Relaxed surfaces of AsKLa2Se2 (P-3m1)

Miller indices refer to the conventional cell with roughly a = 4.4 Å, c = 11.1 Å. A slab's termination, or an adsorbate's site, needn't be the most stable one. Unless it was free, the lattice is the bulk crystal's, which may come from another functional.

A (0001) slab (2 As, 2 K, 4 La and 4 Se atoms), relaxed in r2SCAN+rVV10:
12
Lattice="4.3984 0 0 0 7.6183 0 0 0 26.7497" pbc="T T F"
K 0 0.028 8.147
Se 2.199 6.365 9.933
Se 0 2.525 9.99
La 2.199 1.294 11.599
La 0 5.052 11.564
As 2.199 3.837 13.365
As 0 7.591 13.385
La 0 2.515 15.151
La 2.199 6.375 15.186
Se 2.199 1.284 16.759
Se 0 5.063 16.817
K 2.199 3.781 18.602

A (0001) slab (1 As, 1 K, 2 La and 2 Se atoms), relaxed in r2SCAN+rVV10 with the first 2 atoms held:
6
Lattice="4.3984 0 0 -2.1992 3.8091 0 0 0 24.6047" pbc="T T F"
As 0 0 11.23
La 0 2.539 13.022
Se 0 2.539 7.901
La 2.199 1.27 9.269
Se 2.199 1.27 14.839
K 0 0 16.626

A (01-12) slab (5 As, 5 K, 10 La and 10 Se atoms), relaxed in r2SCAN+rVV10:
30
Lattice="4.3984 0 0 0 13.4708 0 0 0 28.5377" pbc="T T F"
Se 2.199 7.147 7.79
K 0 4.608 7.876
Se 2.199 2.006 8.127
La 0 9.082 8.078
As 2.199 11.31 8.089
La 0 13.412 8.171
Se 0 9.183 11.014
La 2.199 2.194 11.138
K 2.199 6.698 11.072
La 2.199 11.242 11.143
As 0 13.458 11.159
Se 0 4.228 11.256
Se 2.199 11.385 14.146
As 2.199 2.154 14.269
La 0 4.344 14.271
K 0 8.89 14.269
La 0 13.435 14.267
Se 2.199 6.394 14.391
Se 0 0.08 17.282
La 2.199 2.115 17.4
As 0 4.322 17.378
La 2.199 6.537 17.395
Se 0 8.596 17.524
K 2.199 11.081 17.465
Se 2.199 2.303 20.411
La 0 4.367 20.366
As 2.199 6.469 20.449
La 0 8.698 20.46
Se 2.199 10.632 20.747
K 0 13.171 20.662

A (01-13) slab (10 As, 10 K, 20 La and 20 Se atoms), relaxed in r2SCAN+rVV10:
60
Lattice="8.7968 0 0 -2.1992 15.9377 0 0 0 28.9161" pbc="T T F"
K 0 3.48 7.826
Se 2.177 1.289 8.495
Se 6.62 1.29 8.495
La 2.2 15.282 8.93
La 6.597 15.237 8.953
As 0.012 13.182 9.278
As 4.387 13.181 9.276
Se -0.002 9.054 9.742
La 2.196 11.033 9.706
La 6.601 11.03 9.702
Se 4.401 9.078 9.766
K 2.239 6.686 10.424
K 6.559 6.685 10.425
Se 0.001 4.211 11.023
Se 4.399 4.197 11.109
La 2.218 2.162 11.367
La 6.58 2.162 11.367
As -2.199 15.934 11.853
As 2.2 15.936 11.851
La 0.001 13.759 12.281
La 4.398 13.758 12.28
Se 2.198 11.713 12.562
Se 6.599 11.714 12.556
K 0 9.295 13.071
K 4.398 9.301 13.084
Se 2.192 6.902 13.724
Se 6.605 6.903 13.725
La 0 4.872 14.011
La 4.399 4.871 14.026
As 2.199 2.731 14.458
As 6.598 2.731 14.458
La 0 0.592 14.891
La 4.398 0.591 14.905
Se 0.007 14.498 15.192
Se 4.391 14.497 15.191
K 2.199 12.105 15.845
K 6.598 12.099 15.832
Se 0.001 9.687 16.354
Se 4.397 9.686 16.36
La 2.198 7.641 16.635
La 6.598 7.642 16.637
As 0 5.464 17.065
As 4.399 5.466 17.063
La 2.181 3.3 17.549
La 6.615 3.3 17.549
Se 0 1.265 17.807
Se 4.398 1.251 17.893
K -0.039 14.714 18.492
K 4.437 14.715 18.491
Se 6.595 12.322 19.15
La 0.003 10.367 19.21
La 4.395 10.37 19.214
Se 2.201 12.346 19.174
As 2.187 8.218 19.638
As 6.609 8.219 19.64
La 0 6.118 19.986
La 4.399 6.163 19.963
Se 2.222 4.173 20.421
Se 6.575 4.172 20.421
K 4.398 1.982 21.09

A (01-11) slab (8 As, 8 K, 16 La and 16 Se atoms), relaxed in r2SCAN+rVV10:
48
Lattice="8.7968 0 0 -2.1992 11.7445 0 0 0 30.0529" pbc="T T F"
K -0.005 5.654 7.786
Se 2.165 7.891 8.295
Se 6.624 7.894 8.293
La -0.003 9.625 9.128
La 4.395 9.556 9.097
As 2.208 11.73 9.746
As 6.587 11.739 9.75
La 2.213 1.943 10.378
La 6.584 1.936 10.388
Se 0 3.99 10.753
Se 4.399 3.927 10.88
K 2.242 6.43 11.273
K 6.552 6.431 11.273
Se -0.002 8.864 11.981
Se 4.394 8.872 11.97
La 2.197 10.804 12.657
La 6.597 10.808 12.654
As 2.192 1.213 13.258
As 6.603 1.205 13.283
La 4.401 3.345 13.815
La -0.002 3.357 13.79
Se 2.194 5.284 14.448
Se 6.602 5.289 14.447
K 0 7.728 15.027
K 4.399 7.723 15.026
Se 2.205 10.167 15.605
Se 6.594 10.162 15.606
La 2.197 0.362 16.238
La 6.599 0.35 16.263
As -0.006 2.501 16.77
As 4.406 2.493 16.795
La 2.201 4.646 17.396
La 6.598 4.643 17.399
Se 0.004 6.579 18.083
Se 4.4 6.587 18.072
K 2.157 9.02 18.78
K 6.643 9.02 18.78
Se 0 11.523 19.173
Se 4.398 11.461 19.3
La 0.013 1.771 19.665
La 4.385 1.763 19.675
As 2.19 3.721 20.307
As 6.608 3.711 20.303
La 4.401 5.825 20.925
La 0.004 5.895 20.956
Se 2.233 7.56 21.758
Se 6.572 7.557 21.76
K 4.403 9.797 22.267
